Relaxed structures: In0.875Al0.125As0.4375Sb0.5625/Al0.75Ga0.25Sb on GaSb(001)

Each layer is strained to the substrate's lattice, and an alloy is one quasirandom cell.

A superlattice of the two layers (Al21As11Ga5In22Sb37), relaxed in r2SCAN:
96
Lattice="8.6394 0 0 0 8.6394 0 0 0 37.9673" pbc="T T T"
In 0.069 0.031 0.83
In 4.35 4.319 0.766
In 8.608 4.279 0.777
In 4.238 0.001 0.865
As 2.139 0.027 2.442
Sb 6.488 0.026 2.509
Sb 2.166 4.29 2.453
Sb 6.472 4.268 2.556
In 2.116 6.573 4.02
In 2.166 2.062 4.122
In 6.556 6.488 4.21
In 6.443 2.12 4.346
As 0.069 2.146 5.719
As 0.083 6.493 5.676
As 4.215 2.041 5.814
Sb 4.266 6.574 5.795
In 0.121 4.338 7.204
In 0.109 8.622 7.229
Al 4.172 0.094 7.328
In 4.196 4.223 7.317
Sb 6.406 0.046 8.745
As 2.219 8.584 8.84
Sb 6.515 4.281 8.858
As 2.124 4.388 8.926
Al 2.171 6.504 10.24
In 2.122 2.147 10.374
In 6.449 6.53 10.473
In 6.59 2.109 10.585
Sb 0.148 6.529 11.963
Sb 4.149 6.52 12.016
As 0.1 2.104 12.056
Sb 4.288 2.139 12.132
In 0.054 4.236 13.563
In 0.13 0.075 13.723
In 4.289 4.368 13.759
In 4.177 8.613 13.868
Sb 6.554 4.298 15.349
Sb 6.519 0.013 15.375
Sb 2.1 4.291 15.432
As 2.102 0.042 15.471
In 2.042 6.562 17.016
In 2.15 2.092 17.131
In 6.484 2.161 17.145
In 6.624 6.469 17.067
Sb 4.319 6.486 18.632
As 0.003 2.146 18.698
As 4.316 2.162 18.677
As 0.027 6.496 18.721
Al 8.638 0.009 20.015
Al 0.019 4.312 19.981
Al 4.329 0.106 20.066
Ga 4.306 4.239 20.059
Sb 6.494 4.302 21.549
Sb 2.152 0.017 21.58
Sb 6.494 0.017 21.587
Sb 2.149 4.3 21.58
Al 2.147 2.157 23.145
Al 6.496 2.168 23.134
Al 2.167 6.479 23.11
Al 6.472 6.471 23.099
Sb 4.324 2.162 24.671
Sb 8.638 2.163 24.695
Sb 4.323 6.476 24.669
Sb 8.634 6.477 24.653
Ga 4.323 0.001 26.206
Ga 4.322 4.318 26.208
Al 8.637 4.328 26.218
Al 8.635 8.632 26.219
Sb 2.169 4.323 27.746
Sb 6.465 0.004 27.76
Sb 6.467 4.318 27.755
Sb 2.172 8.636 27.751
Al 2.165 2.165 29.293
Ga 6.461 2.165 29.294
Al 2.168 6.474 29.3
Al 6.466 6.477 29.303
Sb 8.626 2.163 30.827
Sb 8.636 6.475 30.838
Sb 4.322 2.167 30.853
Sb 4.317 6.468 30.857
Al 8.638 0.001 32.377
Ga 4.326 4.319 32.4
Al 8.623 4.316 32.392
Al 4.316 8.634 32.39
Sb 2.161 4.32 33.925
Sb 2.154 8.634 33.935
Sb 6.48 8.631 33.925
Sb 6.468 4.322 33.963
Al 6.464 2.135 35.487
Al 2.171 2.162 35.474
Al 2.151 6.471 35.493
Al 6.479 6.499 35.509
Sb 0.003 2.142 36.986
Sb 4.312 2.131 37.027
Sb 0.001 6.488 37.049
Sb 4.309 6.507 37.031
